Relaxed structures from a DFT study of SiMe3(OH) adsorbed on bare TiN(100)

They can include metastable forms and reference structures, such as a clean host or a free molecule. Learned potentials proposed many of the starting structures, and made any amorphous part.

A slab (C3H10N52OSiTi52), relaxed in r2SCAN+rVV10 with the first 52 atoms held:
119
Lattice="10.77 0 0 0 10.77 0 0 0 27" pbc="T T F"
N 0 0 5
Ti 2.071 0.414 5
N 4.142 0.828 5
Ti 6.213 1.243 5
N 8.285 1.657 5
Ti 10.356 2.071 5
N 1.657 2.485 5
Ti 3.728 2.9 5
N 5.799 3.314 5
Ti 7.87 3.728 5
N 9.941 4.142 5
Ti 1.243 4.557 5
N 3.314 4.971 5
Ti 5.385 5.385 5
N 7.456 5.799 5
Ti 9.527 6.213 5
N 0.828 6.628 5
Ti 2.9 7.042 5
N 4.971 7.456 5
Ti 7.042 7.87 5
N 9.113 8.285 5
Ti 0.414 8.699 5
N 2.485 9.113 5
Ti 4.557 9.527 5
N 6.628 9.941 5
Ti 8.699 10.356 5
Ti 0 0 7.112
N 2.071 0.414 7.112
Ti 4.142 0.828 7.112
N 6.213 1.243 7.112
Ti 8.285 1.657 7.112
N 10.356 2.071 7.112
Ti 1.657 2.485 7.112
N 3.728 2.9 7.112
Ti 5.799 3.314 7.112
N 7.87 3.728 7.112
Ti 9.941 4.142 7.112
N 1.243 4.557 7.112
Ti 3.314 4.971 7.112
N 5.385 5.385 7.112
Ti 7.456 5.799 7.112
N 9.527 6.213 7.112
Ti 0.828 6.628 7.112
N 2.9 7.042 7.112
Ti 4.971 7.456 7.112
N 7.042 7.87 7.112
Ti 9.113 8.285 7.112
N 0.414 8.699 7.112
Ti 2.485 9.113 7.112
N 4.557 9.527 7.112
Ti 6.628 9.941 7.112
N 8.699 10.356 7.112
Ti 2.072 0.414 9.219
N 4.143 0.828 9.237
Ti 6.215 1.244 9.22
N 8.286 1.654 9.243
Ti 10.355 2.07 9.218
N 1.656 2.486 9.238
Ti 3.728 2.901 9.22
N 5.8 3.314 9.239
Ti 7.87 3.731 9.22
N 9.941 4.146 9.237
Ti 1.242 4.56 9.224
N 3.313 4.971 9.239
Ti 5.384 5.385 9.221
N 7.456 5.8 9.238
Ti 9.527 6.229 9.237
N 0.827 6.628 9.236
Ti 2.894 7.041 9.221
N 4.972 7.456 9.239
Ti 7.055 7.871 9.222
N 9.113 8.285 9.24
Ti 0.402 8.694 9.226
N 2.484 9.113 9.239
Ti 4.561 9.528 9.218
N 6.629 9.941 9.239
Ti 8.701 10.341 9.233
N 0 10.768 9.239
Ti 0.007 0.004 11.225
Ti 4.141 0.829 11.228
Ti 8.285 1.661 11.231
Ti 1.657 2.486 11.228
Ti 5.8 3.312 11.23
Ti 9.941 4.139 11.223
Ti 3.316 4.971 11.229
Ti 7.449 5.796 11.228
Ti 0.834 6.63 11.235
Ti 4.968 7.456 11.226
Ti 2.491 9.116 11.224
Ti 6.622 9.941 11.227
Ti 9.11 8.274 11.301
N 2.073 0.416 11.384
N 6.212 1.244 11.384
N 10.358 2.072 11.384
N 3.728 2.9 11.384
N 7.87 3.726 11.388
N 1.244 4.553 11.385
N 5.383 5.384 11.385
N 9.527 6.205 11.384
N 2.901 7.043 11.385
N 7.027 7.866 11.36
N 0.428 8.704 11.366
N 4.557 9.528 11.384
N 8.698 10.364 11.399
O 9.071 8.383 13.526
H 0.48 5.875 13.692
H 9.05 9.329 13.709
H 8.382 5.294 13.856
H 1.12 7.491 14.08
C 0.468 6.685 14.431
C 8.261 5.937 14.735
H 7.242 6.333 14.731
Si 9.511 7.313 14.744
H 0.915 6.277 15.342
H 8.37 5.298 15.616
C 9.447 8.286 16.333
H 10.159 9.115 16.321
H 8.451 8.698 16.508
H 9.698 7.654 17.188

A slab (C3H10N52OSiTi52), relaxed in r2SCAN+rVV10 with the first 52 atoms held:
119
Lattice="10.77 0 0 0 10.77 0 0 0 27" pbc="T T F"
N 0 0 5
Ti 2.071 0.414 5
N 4.142 0.828 5
Ti 6.213 1.243 5
N 8.285 1.657 5
Ti 10.356 2.071 5
N 1.657 2.485 5
Ti 3.728 2.9 5
N 5.799 3.314 5
Ti 7.87 3.728 5
N 9.941 4.142 5
Ti 1.243 4.557 5
N 3.314 4.971 5
Ti 5.385 5.385 5
N 7.456 5.799 5
Ti 9.527 6.213 5
N 0.828 6.628 5
Ti 2.9 7.042 5
N 4.971 7.456 5
Ti 7.042 7.87 5
N 9.113 8.285 5
Ti 0.414 8.699 5
N 2.485 9.113 5
Ti 4.557 9.527 5
N 6.628 9.941 5
Ti 8.699 10.356 5
Ti 0 0 7.112
N 2.071 0.414 7.112
Ti 4.142 0.828 7.112
N 6.213 1.243 7.112
Ti 8.285 1.657 7.112
N 10.356 2.071 7.112
Ti 1.657 2.485 7.112
N 3.728 2.9 7.112
Ti 5.799 3.314 7.112
N 7.87 3.728 7.112
Ti 9.941 4.142 7.112
N 1.243 4.557 7.112
Ti 3.314 4.971 7.112
N 5.385 5.385 7.112
Ti 7.456 5.799 7.112
N 9.527 6.213 7.112
Ti 0.828 6.628 7.112
N 2.9 7.042 7.112
Ti 4.971 7.456 7.112
N 7.042 7.87 7.112
Ti 9.113 8.285 7.112
N 0.414 8.699 7.112
Ti 2.485 9.113 7.112
N 4.557 9.527 7.112
Ti 6.628 9.941 7.112
N 8.699 10.356 7.112
Ti 2.071 0.414 9.223
N 4.143 0.828 9.239
Ti 6.214 1.242 9.222
N 8.286 1.654 9.237
Ti 10.356 2.067 9.221
N 1.656 2.485 9.239
Ti 3.728 2.899 9.221
N 5.8 3.314 9.238
Ti 7.871 3.73 9.218
N 9.941 4.145 9.243
Ti 1.242 4.555 9.22
N 3.313 4.971 9.238
Ti 5.385 5.385 9.22
N 7.456 5.801 9.239
Ti 9.525 6.229 9.233
N 0.827 6.628 9.239
Ti 2.896 7.042 9.217
N 4.973 7.457 9.239
Ti 7.054 7.874 9.224
N 9.113 8.284 9.24
Ti 0.401 8.699 9.225
N 2.483 9.113 9.239
Ti 4.56 9.529 9.219
N 6.629 9.941 9.237
Ti 8.702 10.34 9.236
N 0 10.769 9.237
Ti 0.006 0.002 11.232
Ti 4.141 0.828 11.23
Ti 8.284 1.661 11.222
Ti 1.657 2.487 11.229
Ti 5.8 3.313 11.228
Ti 9.941 4.139 11.231
Ti 3.315 4.971 11.228
Ti 7.45 5.797 11.226
Ti 0.836 6.627 11.226
Ti 4.966 7.455 11.225
Ti 2.49 9.113 11.225
Ti 6.621 9.94 11.23
Ti 9.11 8.293 11.301
N 2.074 0.415 11.386
N 6.213 1.245 11.385
N 10.355 2.074 11.387
N 3.728 2.9 11.384
N 7.869 3.728 11.384
N 1.244 4.556 11.384
N 5.383 5.384 11.384
N 9.53 6.205 11.399
N 2.899 7.041 11.385
N 7.027 7.867 11.362
N 0.429 8.702 11.364
N 4.556 9.527 11.386
N 8.696 10.364 11.384
O 9.122 8.188 13.52
H 10.032 0.568 13.745
H 9.37 7.284 13.737
H 7.165 10.763 13.776
H 0.47 10.158 14.298
H 6.498 9.263 14.453
C 10.278 10.621 14.537
C 7.24 10.052 14.606
Si 8.951 9.33 14.739
H 10.411 0.432 15.454
H 6.966 10.595 15.514
C 9.164 8.404 16.343
H 10.151 7.939 16.408
H 8.411 7.62 16.454
H 9.064 9.078 17.197

A slab (C3H10N52OSiTi52), relaxed in r2SCAN+rVV10 with the first 52 atoms held:
119
Lattice="10.77 0 0 0 10.77 0 0 0 27" pbc="T T F"
N 0 0 5
Ti 2.071 0.414 5
N 4.142 0.828 5
Ti 6.213 1.243 5
N 8.285 1.657 5
Ti 10.356 2.071 5
N 1.657 2.485 5
Ti 3.728 2.9 5
N 5.799 3.314 5
Ti 7.87 3.728 5
N 9.941 4.142 5
Ti 1.243 4.557 5
N 3.314 4.971 5
Ti 5.385 5.385 5
N 7.456 5.799 5
Ti 9.527 6.213 5
N 0.828 6.628 5
Ti 2.9 7.042 5
N 4.971 7.456 5
Ti 7.042 7.87 5
N 9.113 8.285 5
Ti 0.414 8.699 5
N 2.485 9.113 5
Ti 4.557 9.527 5
N 6.628 9.941 5
Ti 8.699 10.356 5
Ti 0 0 7.112
N 2.071 0.414 7.112
Ti 4.142 0.828 7.112
N 6.213 1.243 7.112
Ti 8.285 1.657 7.112
N 10.356 2.071 7.112
Ti 1.657 2.485 7.112
N 3.728 2.9 7.112
Ti 5.799 3.314 7.112
N 7.87 3.728 7.112
Ti 9.941 4.142 7.112
N 1.243 4.557 7.112
Ti 3.314 4.971 7.112
N 5.385 5.385 7.112
Ti 7.456 5.799 7.112
N 9.527 6.213 7.112
Ti 0.828 6.628 7.112
N 2.9 7.042 7.112
Ti 4.971 7.456 7.112
N 7.042 7.87 7.112
Ti 9.113 8.285 7.112
N 0.414 8.699 7.112
Ti 2.485 9.113 7.112
N 4.557 9.527 7.112
Ti 6.628 9.941 7.112
N 8.699 10.356 7.112
N 0 0.001 9.243
Ti 2.058 0.416 9.228
N 4.14 0.828 9.235
Ti 6.216 1.244 9.216
N 8.287 1.657 9.24
Ti 10.362 2.058 9.234
N 1.657 2.485 9.236
Ti 3.725 2.899 9.225
N 5.799 3.313 9.238
Ti 7.87 3.728 9.219
N 9.942 4.139 9.238
Ti 1.243 4.552 9.222
N 3.313 4.97 9.239
Ti 5.385 5.383 9.22
N 7.457 5.798 9.237
Ti 9.528 6.215 9.219
N 0.827 6.63 9.243
Ti 2.898 7.04 9.221
N 4.97 7.456 9.237
Ti 7.042 7.87 9.22
N 9.113 8.286 9.238
Ti 0.412 8.712 9.236
N 2.484 9.113 9.236
Ti 4.552 9.527 9.22
N 6.63 9.942 9.239
Ti 8.712 10.358 9.223
Ti 4.149 0.828 11.219
Ti 8.279 1.654 11.23
Ti 1.66 2.493 11.239
Ti 5.8 3.313 11.229
Ti 9.938 4.14 11.226
Ti 3.315 4.974 11.23
Ti 7.456 5.796 11.228
Ti 0.828 6.614 11.231
Ti 4.974 7.456 11.228
Ti 9.101 8.281 11.224
Ti 2.497 9.108 11.223
Ti 6.625 9.941 11.226
Ti 10.768 0.025 11.298
N 2.086 0.416 11.36
N 6.214 1.243 11.383
N 10.35 2.079 11.385
N 3.733 2.9 11.385
N 7.868 3.729 11.382
N 1.242 4.559 11.386
N 5.386 5.384 11.384
N 9.524 6.211 11.383
N 2.901 7.04 11.385
N 7.041 7.869 11.383
N 0.415 8.684 11.404
N 4.557 9.527 11.385
N 8.687 10.353 11.364
H 0.175 9.524 13.346
O 0.094 10.474 13.549
H 2.367 2.143 13.673
H 0.634 2.528 13.869
H 3.238 10.061 13.889
C 1.502 2.057 14.342
Si 1.119 0.28 14.749
C 2.641 9.974 14.803
H 2.38 8.919 14.934
H 1.74 2.633 15.239
H 3.288 10.251 15.64
H 10.051 0.774 16.323
C 0.192 0.172 16.36
H 10.671 9.912 16.58
H 0.799 0.533 17.195

A slab (C3H10N52OSiTi52), relaxed in r2SCAN+rVV10 with the first 52 atoms held:
119
Lattice="10.77 0 0 0 10.77 0 0 0 27" pbc="T T F"
N 0 0 5
Ti 2.071 0.414 5
N 4.142 0.828 5
Ti 6.213 1.243 5
N 8.285 1.657 5
Ti 10.356 2.071 5
N 1.657 2.485 5
Ti 3.728 2.9 5
N 5.799 3.314 5
Ti 7.87 3.728 5
N 9.941 4.142 5
Ti 1.243 4.557 5
N 3.314 4.971 5
Ti 5.385 5.385 5
N 7.456 5.799 5
Ti 9.527 6.213 5
N 0.828 6.628 5
Ti 2.9 7.042 5
N 4.971 7.456 5
Ti 7.042 7.87 5
N 9.113 8.285 5
Ti 0.414 8.699 5
N 2.485 9.113 5
Ti 4.557 9.527 5
N 6.628 9.941 5
Ti 8.699 10.356 5
Ti 0 0 7.112
N 2.071 0.414 7.112
Ti 4.142 0.828 7.112
N 6.213 1.243 7.112
Ti 8.285 1.657 7.112
N 10.356 2.071 7.112
Ti 1.657 2.485 7.112
N 3.728 2.9 7.112
Ti 5.799 3.314 7.112
N 7.87 3.728 7.112
Ti 9.941 4.142 7.112
N 1.243 4.557 7.112
Ti 3.314 4.971 7.112
N 5.385 5.385 7.112
Ti 7.456 5.799 7.112
N 9.527 6.213 7.112
Ti 0.828 6.628 7.112
N 2.9 7.042 7.112
Ti 4.971 7.456 7.112
N 7.042 7.87 7.112
Ti 9.113 8.285 7.112
N 0.414 8.699 7.112
Ti 2.485 9.113 7.112
N 4.557 9.527 7.112
Ti 6.628 9.941 7.112
N 8.699 10.356 7.112
Ti 2.071 0.413 9.221
N 4.142 0.827 9.238
Ti 6.213 1.243 9.22
N 8.285 1.655 9.238
Ti 10.357 2.068 9.219
N 1.656 2.485 9.239
Ti 3.727 2.899 9.22
N 5.799 3.314 9.238
Ti 7.87 3.731 9.217
N 9.941 4.144 9.239
Ti 1.242 4.558 9.223
N 3.313 4.971 9.239
Ti 5.383 5.386 9.22
N 7.457 5.801 9.239
Ti 9.528 6.226 9.226
N 0.827 6.627 9.236
Ti 2.895 7.041 9.222
N 4.974 7.457 9.243
Ti 7.058 7.873 9.233
N 9.113 8.285 9.24
Ti 0.399 8.695 9.236
N 2.482 9.112 9.237
Ti 4.559 9.527 9.218
N 6.629 9.941 9.239
Ti 8.702 10.344 9.223
N 0 10.769 9.237
Ti 10.769 0.007 11.229
Ti 4.142 0.828 11.228
Ti 8.283 1.66 11.225
Ti 1.656 2.486 11.23
Ti 5.799 3.312 11.228
Ti 9.941 4.137 11.225
Ti 3.316 4.97 11.229
Ti 7.455 5.791 11.225
Ti 0.83 6.622 11.234
Ti 4.967 7.456 11.231
Ti 2.489 9.114 11.222
Ti 6.626 9.946 11.227
Ti 9.122 8.291 11.301
N 2.074 0.415 11.385
N 6.213 1.244 11.384
N 10.356 2.072 11.386
N 3.728 2.899 11.384
N 7.869 3.728 11.384
N 1.243 4.553 11.385
N 5.384 5.383 11.384
N 9.529 6.199 11.366
N 2.902 7.042 11.387
N 7.034 7.867 11.399
N 0.422 8.702 11.384
N 4.556 9.529 11.384
N 8.696 10.371 11.36
O 9.008 8.281 13.525
H 1.391 7.274 13.71
H 8.13 7.935 13.718
H 0.83 10.143 13.818
H 0.17 6.064 14.17
C 0.654 6.997 14.473
H 10.158 0.041 14.606
Si 10.165 8.345 14.742
C 0.159 10.038 14.677
H 1.217 6.792 15.388
H 0.753 10.241 15.572
C 9.246 8.073 16.341
H 8.764 7.092 16.363
H 8.475 8.832 16.49
H 9.926 8.121 17.194

A slab (C3H10N52OSiTi52), relaxed in rev-vdW-DF2 with the first 52 atoms held:
119
Lattice="10.7851 0 0 0 10.7851 0 0 0 27.0378" pbc="T T F"
N 0 0 5.007
Ti 2.074 0.415 5.007
N 4.148 0.829 5.007
Ti 6.222 1.245 5.007
N 8.297 1.659 5.007
Ti 10.37 2.074 5.007
N 1.659 2.489 5.007
Ti 3.733 2.904 5.007
N 5.807 3.319 5.007
Ti 7.881 3.733 5.007
N 9.955 4.148 5.007
Ti 1.245 4.563 5.007
N 3.319 4.978 5.007
Ti 5.393 5.393 5.007
N 7.466 5.807 5.007
Ti 9.54 6.222 5.007
N 0.829 6.637 5.007
Ti 2.904 7.052 5.007
N 4.978 7.466 5.007
Ti 7.052 7.881 5.007
N 9.126 8.297 5.007
Ti 0.415 8.711 5.007
N 2.489 9.126 5.007
Ti 4.563 9.54 5.007
N 6.637 9.955 5.007
Ti 8.711 10.37 5.007
Ti 0 0 7.122
N 2.074 0.415 7.122
Ti 4.148 0.829 7.122
N 6.222 1.245 7.122
Ti 8.297 1.659 7.122
N 10.37 2.074 7.122
Ti 1.659 2.489 7.122
N 3.733 2.904 7.122
Ti 5.807 3.319 7.122
N 7.881 3.733 7.122
Ti 9.955 4.148 7.122
N 1.245 4.563 7.122
Ti 3.319 4.978 7.122
N 5.393 5.393 7.122
Ti 7.466 5.807 7.122
N 9.54 6.222 7.122
Ti 0.829 6.637 7.122
N 2.904 7.052 7.122
Ti 4.978 7.466 7.122
N 7.052 7.881 7.122
Ti 9.126 8.297 7.122
N 0.415 8.711 7.122
Ti 2.489 9.126 7.122
N 4.563 9.54 7.122
Ti 6.637 9.955 7.122
N 8.711 10.37 7.122
Ti 2.075 0.415 9.229
Ti 6.223 1.246 9.23
Ti 10.37 2.073 9.227
Ti 3.733 2.904 9.23
Ti 7.881 3.735 9.229
Ti 1.244 4.565 9.232
Ti 5.391 5.392 9.23
N 7.466 5.808 9.25
Ti 9.539 6.238 9.245
N 0.828 6.638 9.248
Ti 2.9 7.051 9.229
Ti 7.065 7.883 9.232
Ti 0.402 8.707 9.235
Ti 4.566 9.541 9.227
Ti 8.714 10.355 9.242
N 4.149 0.829 9.251
N 8.297 1.656 9.257
N 1.658 2.489 9.252
N 5.808 3.319 9.252
N 9.954 4.151 9.25
N 3.318 4.978 9.252
N 4.98 7.467 9.252
N 9.126 8.296 9.253
N 2.487 9.125 9.252
N 6.638 9.955 9.252
N 0 10.784 9.253
Ti 0.007 0.003 11.241
Ti 4.147 0.83 11.243
Ti 8.296 1.663 11.247
Ti 1.659 2.49 11.244
Ti 5.807 3.317 11.244
Ti 9.956 4.146 11.238
Ti 3.32 4.978 11.244
Ti 7.46 5.804 11.241
Ti 0.836 6.639 11.244
Ti 4.974 7.467 11.241
Ti 2.494 9.128 11.24
Ti 6.63 9.956 11.242
Ti 9.125 8.285 11.315
N 2.076 0.416 11.398
N 6.221 1.245 11.398
N 10.372 2.075 11.398
N 3.733 2.904 11.398
N 7.881 3.732 11.402
N 1.245 4.561 11.4
N 5.39 5.392 11.399
N 9.542 6.214 11.401
N 2.904 7.052 11.399
N 7.037 7.877 11.375
N 0.429 8.714 11.379
N 4.563 9.541 11.398
N 8.71 10.379 11.413
O 9.09 8.418 13.551
H 8.994 9.37 13.729
H 0.417 5.933 13.805
H 8.302 5.342 13.913
H 1.094 7.488 14.379
C 0.378 6.685 14.612
H 7.134 6.411 14.743
C 8.154 5.999 14.787
Si 9.432 7.362 14.832
H 0.724 6.181 15.529
H 8.224 5.363 15.684
C 9.301 8.38 16.399
H 10.036 9.2 16.407
H 8.298 8.817 16.511
H 9.493 7.757 17.286

A slab (C3H10N52OSiTi52), relaxed in vdW-DF2 with the first 52 atoms held:
119
Lattice="11.0371 0 0 0 11.0371 0 0 0 27.6696" pbc="T T F"
N 0 0 5.124
Ti 2.122 0.424 5.124
N 4.245 0.849 5.124
Ti 6.367 1.274 5.124
N 8.491 1.698 5.124
Ti 10.613 2.122 5.124
N 1.698 2.547 5.124
Ti 3.821 2.972 5.124
N 5.943 3.396 5.124
Ti 8.065 3.821 5.124
N 10.188 4.245 5.124
Ti 1.274 4.67 5.124
N 3.396 5.094 5.124
Ti 5.519 5.519 5.124
N 7.641 5.943 5.124
Ti 9.763 6.367 5.124
N 0.849 6.792 5.124
Ti 2.972 7.217 5.124
N 5.094 7.641 5.124
Ti 7.217 8.065 5.124
N 9.339 8.491 5.124
Ti 0.424 8.915 5.124
N 2.547 9.339 5.124
Ti 4.67 9.763 5.124
N 6.792 10.188 5.124
Ti 8.915 10.613 5.124
Ti 0 0 7.288
N 2.122 0.424 7.288
Ti 4.245 0.849 7.288
N 6.367 1.274 7.288
Ti 8.491 1.698 7.288
N 10.613 2.122 7.288
Ti 1.698 2.547 7.288
N 3.821 2.972 7.288
Ti 5.943 3.396 7.288
N 8.065 3.821 7.288
Ti 10.188 4.245 7.288
N 1.274 4.67 7.288
Ti 3.396 5.094 7.288
N 5.519 5.519 7.288
Ti 7.641 5.943 7.288
N 9.763 6.367 7.288
Ti 0.849 6.792 7.288
N 2.972 7.217 7.288
Ti 5.094 7.641 7.288
N 7.217 8.065 7.288
Ti 9.339 8.491 7.288
N 0.424 8.915 7.288
Ti 2.547 9.339 7.288
N 4.67 9.763 7.288
Ti 6.792 10.188 7.288
N 8.915 10.613 7.288
Ti 2.123 0.425 9.447
Ti 6.369 1.275 9.447
Ti 10.612 2.12 9.445
Ti 3.82 2.972 9.447
Ti 8.066 3.823 9.446
Ti 1.273 4.669 9.448
Ti 5.517 5.518 9.448
Ti 2.968 7.216 9.444
Ti 4.674 9.764 9.444
N 4.245 0.849 9.478
N 8.491 1.695 9.485
N 1.697 2.547 9.479
N 5.944 3.396 9.479
N 10.187 4.248 9.479
N 3.396 5.095 9.479
N 7.641 5.944 9.476
Ti 9.76 6.388 9.467
N 0.848 6.792 9.475
N 5.096 7.642 9.48
Ti 7.234 8.068 9.455
N 9.339 8.49 9.48
Ti 0.407 8.911 9.455
N 2.545 9.339 9.479
N 6.794 10.188 9.48
Ti 8.918 10.593 9.465
N 0 11.036 9.48
Ti 0.009 0.005 11.512
Ti 4.241 0.849 11.514
Ti 8.491 1.702 11.519
Ti 1.697 2.55 11.514
Ti 5.943 3.392 11.515
Ti 10.188 4.245 11.51
Ti 3.399 5.094 11.515
Ti 7.631 5.937 11.51
Ti 0.86 6.792 11.509
Ti 5.091 7.642 11.511
Ti 2.551 9.34 11.51
Ti 6.782 10.192 11.512
N 7.201 8.06 11.633
Ti 9.341 8.476 11.596
N 0.441 8.917 11.634
N 2.124 0.426 11.653
N 6.365 1.275 11.653
N 10.615 2.124 11.653
N 3.821 2.972 11.653
N 8.065 3.819 11.657
N 1.275 4.668 11.655
N 5.517 5.518 11.654
N 9.766 6.358 11.661
N 2.972 7.216 11.654
N 4.669 9.765 11.653
N 8.912 10.624 11.669
O 9.307 8.651 13.895
H 9.123 9.595 14.037
H 8.392 5.615 14.347
H 0.327 6.229 14.34
H 7.214 6.711 15.092
H 0.978 7.706 15.072
C 8.219 6.29 15.192
C 0.224 6.921 15.181
Si 9.524 7.644 15.261
H 8.24 5.68 16.101
H 0.454 6.357 16.091
C 9.303 8.739 16.78
H 8.307 9.191 16.804
H 10.042 9.546 16.802
H 9.423 8.158 17.698
